Relaxed structures from a DFT study of the Si vacancy at the Frank partial of interstitial type in Si (Fd-3m)

They can include metastable forms and reference structures, such as a clean host or a free molecule. Learned potentials proposed many of the starting structures, and made any amorphous part.

The defect in the dipole's cell (Si623, charge +2), relaxed in r2SCAN:
623
Lattice="20.0514 -20.3168 -0.0005 20.2121 20.3168 -0.0013 0 0 15.3992" pbc="T T T"
Si 25.365 -12.409 0.013
Si 25.378 -10.067 0.039
Si 18.666 -9.744 0.019
Si 14.136 -9.145 0.012
Si 20.916 -9.006 0.029
Si 14.149 -6.756 0.042
Si 30.167 4.044 0.047
Si 23.358 5.917 0.036
Si 30.083 6.483 0.015
Si 25.592 6.793 0.02
Si 18.806 9.028 0.029
Si 21.055 9.775 0.007
Si 14.328 10.053 0.045
Si 14.33 12.399 0.018
Si 16.594 13.004 0.013
Si 27.664 -9.551 0.076
Si 27.651 -7.172 0.077
Si 20.94 -6.653 0.057
Si 29.912 -6.594 0.081
Si 23.223 -5.978 0.063
Si 16.386 -5.887 0.057
Si 29.924 -4.198 0.101
Si 23.271 -3.597 0.085
Si 16.4 -3.509 0.099
Si 25.576 -2.925 0.088
Si 11.809 -2.806 0.116
Si 18.683 -2.732 0.094
Si 25.704 -0.508 0.115
Si 18.737 -0.362 0.143
Si 21.016 0.382 0.114
Si 21.073 2.755 0.084
Si 14.187 2.892 0.146
Si 28.025 2.857 0.082
Si 23.355 3.535 0.066
Si 16.477 3.603 0.111
Si 16.514 5.979 0.078
Si 9.788 6.545 0.114
Si 18.793 6.674 0.055
Si 12.054 7.124 0.095
Si 12.048 9.503 0.072
Si 9.766 4.15 0.166
Si 28.126 0.364 0.266
Si 14.197 0.473 0.257
Si 11.926 -0.295 0.421
Si 8.275 -1.338 1.476
Si 5.984 -1.136 1.612
Si 5.932 1.124 1.671
Si 19.68 -19.135 1.798
Si 6.379 -4.763 1.847
Si 8.499 -3.63 1.843
Si 35.529 -1.747 1.825
Si 33.167 1.537 1.844
Si 3.818 1.952 1.764
Si 37.738 2 1.8
Si 22.108 16.013 1.848
Si 22.028 18.354 1.764
Si 19.873 19.172 1.803
Si 24.119 -16.068 1.883
Si 17.569 -15.975 1.873
Si 19.767 -15.195 1.879
Si 26.448 -13.267 1.937
Si 13.127 -13.129 1.898
Si 19.766 -12.863 1.91
Si 15.308 -12.189 1.91
Si 22.002 -12.144 1.922
Si 15.3 -9.839 1.935
Si 10.825 -9.555 1.9
Si 17.527 -8.996 1.947
Si 10.867 -7.177 1.892
Si 33.3 -4.737 1.907
Si 35.542 -4.105 1.892
Si 33.338 -0.803 1.852
Si 31.541 3.42 1.898
Si 6.366 4.727 1.901
Si 33.414 4.883 1.887
Si 26.76 6.054 1.94
Si 28.885 7.203 1.888
Si 22.208 9.035 1.933
Si 28.916 9.591 1.891
Si 24.435 9.893 1.915
Si 17.694 12.171 1.922
Si 24.433 12.252 1.887
Si 19.929 12.895 1.901
Si 26.616 13.227 1.869
Si 13.242 13.252 1.939
Si 19.911 15.229 1.87
Si 28.747 -10.467 2.004
Si 22.024 -9.808 1.952
Si 24.301 -9.19 1.965
Si 31.001 -7.531 1.988
Si 24.324 -6.824 1.987
Si 17.538 -6.638 1.978
Si 26.608 -6.218 2.003
Si 12.991 -6.018 1.971
Si 19.802 -5.873 1.984
Si 26.659 -3.805 2.017
Si 12.98 -3.584 2.03
Si 19.836 -3.511 2.013
Si 22.129 -2.79 2.009
Si 15.246 -2.729 2.033
Si 22.185 -0.415 2.009
Si 24.471 0.348 1.994
Si 24.527 2.75 1.981
Si 17.626 2.802 2.038
Si 19.918 3.533 2.01
Si 26.788 3.615 1.976
Si 19.939 5.898 1.981
Si 13.122 6.196 2.025
Si 22.203 6.671 1.961
Si 15.402 6.823 2.001
Si 8.703 7.473 2.024
Si 15.417 9.188 1.971
Si 17.687 9.83 1.95
Si 10.963 10.412 1.996
Si 28.939 -3.147 2.053
Si 17.606 0.426 2.087
Si 10.802 3.146 2.125
Si 13.085 3.79 2.063
Si 15.33 -0.336 2.156
Si 28.959 -0.666 2.324
Si 10.874 0.711 2.424
Si 8.81 -0.069 3.338
Si 5 -1.925 3.56
Si 7.131 1.591 3.593
Si 20.721 -18.338 3.717
Si 2.839 -1.158 3.673
Si 36.708 -1.107 3.727
Si 2.809 1.155 3.688
Si 36.716 1.204 3.716
Si 34.56 2.004 3.663
Si 30.117 4.067 3.732
Si 18.814 18.374 3.713
Si 20.834 -15.997 3.8
Si 23.053 -15.268 3.811
Si 16.522 -15.188 3.816
Si 23.085 -12.955 3.844
Si 16.461 -12.871 3.834
Si 18.671 -12.079 3.841
Si 11.971 -10.206 3.828
Si 9.714 -6.527 3.805
Si 5.169 -4.213 3.762
Si 9.727 -4.138 3.791
Si 32.467 -1.614 3.843
Si 7.449 3.872 3.823
Si 34.574 4.299 3.817
Si 30.057 6.501 3.767
Si 32.148 7.747 3.815
Si 25.599 9.185 3.84
Si 27.76 10.251 3.811
Si 21.047 12.119 3.826
Si 27.794 12.619 3.796
Si 23.26 12.925 3.809
Si 16.595 13.001 3.831
Si 23.211 15.247 3.776
Si 16.599 15.33 3.789
Si 18.826 16.03 3.789
Si 25.365 -12.407 3.862
Si 25.38 -10.065 3.888
Si 18.669 -9.741 3.87
Si 27.665 -9.55 3.922
Si 14.136 -9.143 3.861
Si 20.917 -9.005 3.88
Si 27.661 -7.172 3.922
Si 14.15 -6.753 3.892
Si 20.936 -6.656 3.906
Si 29.925 -6.61 3.918
Si 23.214 -5.981 3.912
Si 16.389 -5.884 3.908
Si 29.949 -4.226 3.93
Si 32.257 -3.913 3.85
Si 23.259 -3.608 3.932
Si 16.404 -3.506 3.949
Si 25.541 -2.91 3.938
Si 18.689 -2.729 3.945
Si 21.084 2.754 3.933
Si 27.956 2.829 3.896
Si 23.368 3.527 3.912
Si 23.363 5.912 3.884
Si 16.513 5.98 3.927
Si 18.791 6.674 3.904
Si 25.596 6.79 3.863
Si 12.053 7.127 3.947
Si 18.806 9.028 3.875
Si 12.048 9.508 3.924
Si 21.054 9.776 3.855
Si 14.328 10.053 3.895
Si 14.33 12.4 3.867
Si 11.807 -2.806 3.965
Si 25.46 -0.488 3.972
Si 18.769 -0.359 3.994
Si 30.601 -0.242 4.03
Si 27.65 0.328 4.03
Si 21.069 0.381 3.966
Si 14.185 2.891 3.996
Si 16.475 3.604 3.961
Si 9.765 4.149 4.016
Si 9.787 6.544 3.965
Si 14.189 0.473 4.107
Si 11.92 -0.296 4.271
Si 8.269 -1.337 5.327
Si 5.976 -1.138 5.467
Si 5.923 1.122 5.524
Si 31.404 1.453 5.51
Si 19.7 -19.14 5.637
Si 33.681 1.191 5.625
Si 3.808 1.95 5.618
Si 37.769 2.005 5.637
Si 22.025 18.354 5.601
Si 19.866 19.165 5.63
Si 24.118 -16.069 5.733
Si 17.586 -15.973 5.735
Si 19.778 -15.195 5.737
Si 13.111 -13.148 5.745
Si 10.823 -9.553 5.747
Si 10.865 -7.175 5.74
Si 6.379 -4.762 5.695
Si 35.618 -4.232 5.749
Si 8.498 -3.629 5.693
Si 35.792 -1.925 5.702
Si 33.688 -1.072 5.721
Si 28.973 -0.83 5.698
Si 31.244 3.749 5.731
Si 33.36 4.854 5.728
Si 28.895 7.187 5.705
Si 28.918 9.582 5.723
Si 24.432 12.252 5.736
Si 19.932 12.893 5.748
Si 26.616 13.228 5.715
Si 19.913 15.225 5.715
Si 22.109 16.012 5.695
Si 26.448 -13.265 5.786
Si 19.77 -12.864 5.763
Si 15.295 -12.193 5.759
Si 22.003 -12.147 5.773
Si 15.296 -9.841 5.785
Si 22.021 -9.813 5.802
Si 24.295 -9.2 5.814
Si 17.525 -8.998 5.797
Si 31.005 -7.518 5.846
Si 24.312 -6.84 5.833
Si 17.539 -6.638 5.829
Si 26.591 -6.244 5.843
Si 12.99 -6.016 5.819
Si 19.804 -5.872 5.835
Si 33.336 -4.749 5.772
Si 24.533 2.752 5.843
Si 26.797 3.62 5.819
Si 6.365 4.727 5.751
Si 19.94 5.898 5.829
Si 26.763 6.055 5.789
Si 22.204 6.671 5.806
Si 22.208 9.035 5.781
Si 15.419 9.188 5.821
Si 17.688 9.834 5.794
Si 24.436 9.893 5.762
Si 10.963 10.421 5.85
Si 17.694 12.177 5.758
Si 13.253 13.244 5.803
Si 28.749 -10.463 5.853
Si 26.625 -3.847 5.851
Si 12.979 -3.583 5.879
Si 19.84 -3.509 5.865
Si 28.9 -3.253 5.858
Si 22.133 -2.786 5.865
Si 15.245 -2.728 5.881
Si 22.185 -0.411 5.919
Si 17.609 0.426 5.928
Si 24.468 0.353 5.931
Si 17.627 2.802 5.885
Si 19.919 3.533 5.857
Si 13.086 3.789 5.913
Si 13.123 6.195 5.874
Si 15.403 6.823 5.851
Si 8.703 7.476 5.874
Si 15.331 -0.335 5.999
Si 10.802 3.145 5.975
Si 10.871 0.71 6.275
Si 8.807 -0.07 7.19
Si 4.985 -1.929 7.413
Si 30.791 0.233 7.38
Si 7.125 1.59 7.444
Si 2.819 -1.163 7.527
Si 2.798 1.151 7.545
Si 34.678 1.988 7.539
Si 20.708 -18.344 7.58
Si 5.171 -4.218 7.613
Si 9.726 -4.137 7.641
Si 32.405 -1.556 7.595
Si 36.821 -1.122 7.603
Si 36.815 1.192 7.579
Si 27.794 12.616 7.64
Si 23.212 15.246 7.626
Si 18.848 16.016 7.647
Si 18.899 18.36 7.589
Si 20.839 -16.003 7.655
Si 23.056 -15.272 7.664
Si 16.494 -15.194 7.657
Si 23.086 -12.958 7.695
Si 16.454 -12.875 7.681
Si 25.366 -12.408 7.712
Si 18.667 -12.081 7.69
Si 11.972 -10.192 7.678
Si 25.38 -10.066 7.738
Si 18.669 -9.741 7.719
Si 14.136 -9.136 7.711
Si 20.918 -9.002 7.729
Si 14.149 -6.749 7.742
Si 9.713 -6.526 7.654
Si 32.242 -3.874 7.68
Si 7.447 3.87 7.671
Si 30.018 4.244 7.662
Si 34.538 4.28 7.65
Si 23.36 5.918 7.733
Si 30.019 6.619 7.664
Si 25.594 6.793 7.711
Si 32.152 7.768 7.669
Si 18.807 9.032 7.723
Si 25.599 9.187 7.689
Si 21.058 9.775 7.706
Si 14.329 10.045 7.748
Si 27.762 10.247 7.652
Si 21.047 12.118 7.677
Si 14.339 12.388 7.723
Si 23.261 12.924 7.66
Si 16.613 12.961 7.697
Si 16.635 15.275 7.669
Si 27.666 -9.547 7.773
Si 27.656 -7.167 7.771
Si 20.944 -6.65 7.756
Si 29.918 -6.59 7.776
Si 23.227 -5.973 7.761
Si 16.387 -5.883 7.757
Si 29.937 -4.193 7.794
Si 23.278 -3.593 7.782
Si 16.401 -3.506 7.799
Si 25.583 -2.916 7.783
Si 11.807 -2.806 7.815
Si 18.684 -2.73 7.794
Si 25.738 -0.501 7.795
Si 18.742 -0.359 7.849
Si 21.023 0.384 7.823
Si 21.078 2.757 7.783
Si 14.188 2.892 7.846
Si 27.997 2.885 7.754
Si 23.362 3.536 7.761
Si 16.479 3.604 7.812
Si 16.516 5.98 7.778
Si 9.786 6.542 7.813
Si 18.794 6.676 7.753
Si 12.052 7.122 7.794
Si 12.049 9.501 7.771
Si 28.162 0.355 7.912
Si 9.764 4.147 7.865
Si 14.196 0.474 7.956
Si 11.924 -0.296 8.12
Si 8.262 -1.341 9.176
Si 5.97 -1.139 9.316
Si 31.438 1.468 9.303
Si 5.916 1.122 9.377
Si 33.704 1.173 9.433
Si 19.703 -19.142 9.52
Si 6.38 -4.773 9.548
Si 8.496 -3.633 9.544
Si 35.782 -1.938 9.508
Si 33.67 -1.091 9.49
Si 3.799 1.947 9.475
Si 37.769 1.996 9.533
Si 22.036 18.352 9.478
Si 19.882 19.164 9.523
Si 24.121 -16.074 9.584
Si 17.571 -15.978 9.577
Si 19.768 -15.198 9.581
Si 26.447 -13.269 9.636
Si 13.111 -13.151 9.592
Si 19.766 -12.867 9.611
Si 15.293 -12.194 9.607
Si 22.001 -12.147 9.622
Si 15.293 -9.841 9.633
Si 10.822 -9.544 9.6
Si 17.523 -8.999 9.646
Si 10.864 -7.17 9.592
Si 33.319 -4.734 9.609
Si 35.611 -4.242 9.59
Si 31.233 3.753 9.581
Si 6.366 4.724 9.601
Si 33.351 4.848 9.579
Si 26.754 6.061 9.641
Si 28.857 7.249 9.593
Si 22.211 9.036 9.635
Si 28.901 9.622 9.593
Si 24.441 9.891 9.617
Si 17.702 12.16 9.627
Si 24.434 12.25 9.589
Si 19.935 12.888 9.604
Si 26.623 13.213 9.571
Si 13.247 13.253 9.641
Si 19.924 15.22 9.575
Si 22.117 16.01 9.551
Si 28.747 -10.468 9.701
Si 22.021 -9.812 9.651
Si 24.297 -9.196 9.663
Si 31.005 -7.532 9.684
Si 24.318 -6.833 9.685
Si 17.537 -6.639 9.677
Si 26.6 -6.232 9.699
Si 12.99 -6.014 9.671
Si 19.802 -5.873 9.682
Si 26.642 -3.826 9.712
Si 12.98 -3.581 9.73
Si 19.839 -3.509 9.71
Si 28.92 -3.193 9.75
Si 22.133 -2.788 9.705
Si 15.246 -2.727 9.733
Si 22.214 -0.412 9.712
Si 24.519 0.346 9.701
Si 24.529 2.749 9.682
Si 17.63 2.803 9.738
Si 19.924 3.537 9.711
Si 26.78 3.616 9.676
Si 19.942 5.903 9.682
Si 13.122 6.196 9.725
Si 22.209 6.672 9.662
Si 15.403 6.821 9.702
Si 8.702 7.472 9.723
Si 15.419 9.185 9.674
Si 17.692 9.823 9.652
Si 10.963 10.411 9.694
Si 17.607 0.428 9.788
Si 10.802 3.144 9.824
Si 13.085 3.79 9.762
Si 15.33 -0.334 9.855
Si 28.914 -0.747 10.009
Si 10.872 0.709 10.122
Si 8.808 -0.071 11.034
Si 30.851 0.111 11.07
Si 4.996 -1.928 11.27
Si 7.13 1.59 11.29
Si 32.487 -1.569 11.419
Si 2.833 -1.161 11.393
Si 2.796 1.152 11.41
Si 36.728 1.186 11.447
Si 34.565 1.963 11.429
Si 20.703 -18.344 11.455
Si 20.835 -16.003 11.501
Si 23.053 -15.273 11.51
Si 16.487 -15.205 11.501
Si 23.083 -12.96 11.544
Si 16.445 -12.884 11.529
Si 18.659 -12.089 11.538
Si 11.971 -10.195 11.527
Si 9.714 -6.528 11.509
Si 5.171 -4.218 11.465
Si 9.726 -4.139 11.492
Si 32.238 -3.872 11.531
Si 36.728 -1.13 11.463
Si 7.449 3.871 11.522
Si 29.982 4.227 11.503
Si 34.531 4.263 11.496
Si 30.01 6.607 11.511
Si 32.145 7.763 11.513
Si 25.603 9.183 11.546
Si 27.767 10.24 11.538
Si 21.048 12.119 11.533
Si 27.796 12.611 11.51
Si 23.261 12.925 11.512
Si 23.211 15.247 11.483
Si 16.627 15.285 11.52
Si 18.84 16.02 11.496
Si 18.833 18.365 11.45
Si 25.363 -12.412 11.561
Si 25.376 -10.071 11.586
Si 18.662 -9.749 11.567
Si 27.662 -9.557 11.621
Si 14.135 -9.138 11.561
Si 20.91 -9.012 11.578
Si 27.654 -7.182 11.619
Si 14.15 -6.749 11.592
Si 20.931 -6.661 11.604
Si 29.922 -6.623 11.617
Si 23.21 -5.988 11.61
Si 16.389 -5.883 11.607
Si 29.937 -4.244 11.625
Si 23.253 -3.612 11.63
Si 16.406 -3.504 11.648
Si 25.538 -2.926 11.636
Si 18.692 -2.729 11.643
Si 21.09 2.756 11.635
Si 27.934 2.848 11.619
Si 23.377 3.526 11.619
Si 23.368 5.911 11.589
Si 16.514 5.98 11.628
Si 18.792 6.678 11.607
Si 25.602 6.787 11.575
Si 12.052 7.126 11.646
Si 18.806 9.033 11.583
Si 12.047 9.507 11.624
Si 21.056 9.777 11.559
Si 14.327 10.053 11.596
Si 14.33 12.4 11.57
Si 16.605 12.969 11.551
Si 11.806 -2.807 11.666
Si 25.516 -0.499 11.685
Si 18.775 -0.359 11.692
Si 21.079 0.382 11.662
Si 14.186 2.892 11.695
Si 16.476 3.604 11.661
Si 9.766 4.148 11.716
Si 9.787 6.543 11.664
Si 27.737 0.304 11.769
Si 14.189 0.474 11.806
Si 11.921 -0.296 11.969
Si 8.277 -1.337 13.027
Si 31.209 1.393 13.071
Si 5.986 -1.139 13.167
Si 5.931 1.122 13.226
Si 33.513 1.196 13.339
Si 3.818 1.951 13.323
Si 22.012 18.356 13.324
Si 19.651 -19.139 13.377
Si 24.12 -16.068 13.433
Si 17.572 -15.981 13.418
Si 19.767 -15.203 13.427
Si 13.101 -13.163 13.435
Si 10.866 -7.178 13.443
Si 6.38 -4.763 13.399
Si 35.602 -4.223 13.441
Si 8.499 -3.629 13.395
Si 35.702 -1.91 13.406
Si 33.568 -1.064 13.403
Si 37.701 1.995 13.396
Si 31.222 3.701 13.387
Si 6.366 4.728 13.45
Si 33.341 4.833 13.416
Si 24.433 12.251 13.439
Si 26.617 13.227 13.423
Si 19.909 15.229 13.43
Si 22.105 16.014 13.403
Si 19.849 19.166 13.371
Si 26.448 -13.265 13.486
Si 19.759 -12.872 13.459
Si 15.286 -12.202 13.455
Si 21.993 -12.157 13.471
Si 15.291 -9.848 13.482
Si 22.01 -9.825 13.5
Si 10.825 -9.556 13.454
Si 24.283 -9.217 13.513
Si 17.521 -9.002 13.496
Si 31 -7.521 13.548
Si 24.291 -6.862 13.533
Si 17.537 -6.641 13.528
Si 26.566 -6.282 13.545
Si 12.991 -6.018 13.521
Si 19.802 -5.875 13.535
Si 33.319 -4.726 13.456
Si 28.762 -0.945 13.541
Si 19.94 5.898 13.53
Si 26.768 6.051 13.507
Si 22.204 6.67 13.508
Si 28.907 7.175 13.491
Si 22.209 9.035 13.483
Si 15.418 9.189 13.522
Si 28.923 9.572 13.47
Si 17.687 9.837 13.508
Si 24.437 9.892 13.466
Si 17.691 12.181 13.487
Si 19.929 12.895 13.456
Si 13.242 13.259 13.495
Si 28.747 -10.464 13.553
Si 26.577 -3.899 13.552
Si 12.98 -3.584 13.579
Si 19.838 -3.511 13.564
Si 28.844 -3.329 13.558
Si 22.133 -2.789 13.564
Si 15.246 -2.728 13.58
Si 22.191 -0.413 13.613
Si 24.482 0.348 13.627
Si 17.608 0.426 13.624
Si 24.537 2.749 13.558
Si 17.627 2.801 13.584
Si 19.919 3.532 13.556
Si 26.801 3.615 13.557
Si 13.086 3.791 13.612
Si 13.123 6.196 13.574
Si 15.403 6.824 13.551
Si 8.703 7.476 13.573
Si 10.962 10.419 13.551
Si 15.331 -0.335 13.697
Si 10.804 3.146 13.675
Si 10.878 0.712 13.973
Si 30.493 -0.088 14.723
Si 8.817 -0.07 14.887
Si 4.995 -1.925 15.113
Si 7.14 1.591 15.141
Si 2.832 -1.159 15.229
Si 2.803 1.154 15.245
Si 20.713 -18.339 15.28
Si 16.502 -15.199 15.342
Si 5.169 -4.214 15.314
Si 9.729 -4.138 15.341
Si 32.295 -1.544 15.319
Si 36.705 -1.099 15.326
Si 36.625 1.209 15.312
Si 34.434 1.989 15.327
Si 34.545 4.29 15.333
Si 23.211 15.248 15.328
Si 18.81 18.379 15.307
Si 20.833 -15.999 15.35
Si 23.052 -15.269 15.361
Si 23.084 -12.956 15.394
Si 16.45 -12.879 15.376
Si 18.663 -12.084 15.387
Si 11.973 -10.209 15.379
Si 9.715 -6.527 15.357
Si 32.233 -3.867 15.381
Si 7.45 3.874 15.371
Si 32.157 7.744 15.372
Si 25.598 9.187 15.393
Si 27.759 10.253 15.373
Si 21.046 12.119 15.379
Si 27.794 12.62 15.351
Si 23.259 12.925 15.36
Si 16.595 15.334 15.395
Si 18.82 16.034 15.351
